Relaxed structures: P4/mmm TiAl(101) on Fd-3m PrPt2(111)

2 cells of TiAl(101) on 1 of PrPt2(111), with [010] along [10-1]; the film is strained by −2.1% and −3.6% in the plane and +1.2% along its normal. The learned potential PET-MAD placed the film on the substrate, for up to three pairs of terminations. DFT then relaxed up to 6 Å on each side of the interface, with the rest of the substrate held and the rest of the film rigid, and the same atoms of each slab alone.

The interface (10 Al, 6 Pr, 12 Pt and 10 Ti atoms), relaxed in r2SCAN+rVV10:
38
Lattice="5.4933 0 0 -2.7467 4.7574 0 0 0 38.4" pbc="T T F"
Pr -0.001 0.01 6.989
Pt 2.753 0.015 8.507
Pt 1.394 2.377 8.509
Pt 4.121 2.371 8.502
Pr 0.001 0.004 10.272
Pt 0 3.171 10.779
Pr 2.744 1.589 11.344
Pt 0 1.586 13.036
Pt -1.373 3.964 13.036
Pt 1.373 3.964 13.036
Pr 2.745 1.591 14.733
Pt -0.006 0.019 15.26
Pr -0.005 3.173 15.845
Pt 1.373 0.783 17.486
Pt 4.124 0.784 17.489
Pt 2.749 3.164 17.468
Pr 0.005 3.183 19.2
Pt 2.749 1.572 19.755
Al 2.743 3.211 21.741
Ti 4.084 0.816 21.843
Ti 1.4 0.815 21.858
Al -0.002 3.175 22.143
Al 2.743 4.727 24.188
Ti 1.383 2.349 24.275
Ti 4.103 2.348 24.274
Al -0.003 4.735 24.253
Al -0.001 1.54 26.581
Al 2.745 1.54 26.581
Ti -1.375 3.919 26.581
Ti 1.372 3.919 26.581
Ti 1.371 0.733 28.894
Ti 4.118 0.733 28.894
Al -0.003 3.112 28.914
Al 2.744 3.112 28.914
Ti 1.371 2.31 31.2
Ti 4.117 2.31 31.2
Al -0.001 4.675 31.341
Al 2.745 4.675 31.341

The strained slab of P4/mmm TiAl(101) alone (10 Al and 10 Ti atoms), relaxed in r2SCAN+rVV10:
20
Lattice="5.4933 0 0 -2.7467 4.7574 0 0 0 23.04" pbc="T T F"
Al -0.001 3.215 6.784
Al 2.745 3.215 6.784
Ti 1.373 0.826 6.93
Ti 4.119 0.827 6.93
Al 0.001 0.005 9.189
Al 2.747 0.005 9.189
Ti -1.374 2.396 9.195
Ti 1.373 2.396 9.195
Al 0.004 1.569 11.52
Al 2.75 1.569 11.52
Ti -1.37 3.948 11.52
Ti 1.377 3.948 11.52
Ti 1.376 0.762 13.833
Ti 4.123 0.762 13.833
Al 0.003 3.14 13.852
Al 2.749 3.14 13.852
Ti 1.376 2.339 16.138
Ti 4.123 2.339 16.138
Al 0.004 4.704 16.279
Al 2.75 4.704 16.279

The interface (10 Al, 6 Pr, 12 Pt and 10 Ti atoms), relaxed in r2SCAN+rVV10:
38
Lattice="5.4933 0 0 -2.7467 4.7574 0 0 0 38.4" pbc="T T F"
Pt 2.746 0.033 7.617
Pt 1.397 2.371 7.612
Pt 4.099 2.37 7.613
Pr 5.491 0.003 8.684
Pt -0.001 3.169 9.805
Pr 2.743 1.587 10.289
Pt 0 1.586 12.009
Pt -1.373 3.964 12.009
Pt 1.373 3.964 12.009
Pr 2.747 1.586 13.691
Pt 2.743 4.748 14.225
Pr -0.005 3.165 14.751
Pt 1.379 0.765 16.466
Pt 4.11 0.767 16.477
Pt 2.746 3.131 16.462
Pr -0.001 3.127 18.068
Pt 2.739 1.477 18.848
Pr 2.742 4.671 19.09
Al 1.391 2.321 20.995
Al 4.095 2.32 20.994
Ti -0.004 4.721 21.408
Ti 2.742 4.723 21.815
Ti 0.001 2.033 23.649
Ti 2.747 2.014 23.58
Al -1.336 4.387 23.948
Al 1.333 4.388 23.949
Al 1.367 1.147 26.143
Al 4.114 1.147 26.143
Ti -0.006 3.525 26.143
Ti 2.741 3.525 26.143
Ti -0.007 0.34 28.456
Ti 2.74 0.34 28.456
Al -1.38 2.718 28.476
Al 1.366 2.718 28.476
Ti -0.007 1.916 30.762
Ti 2.74 1.916 30.762
Al -1.379 4.281 30.903
Al 1.367 4.281 30.903
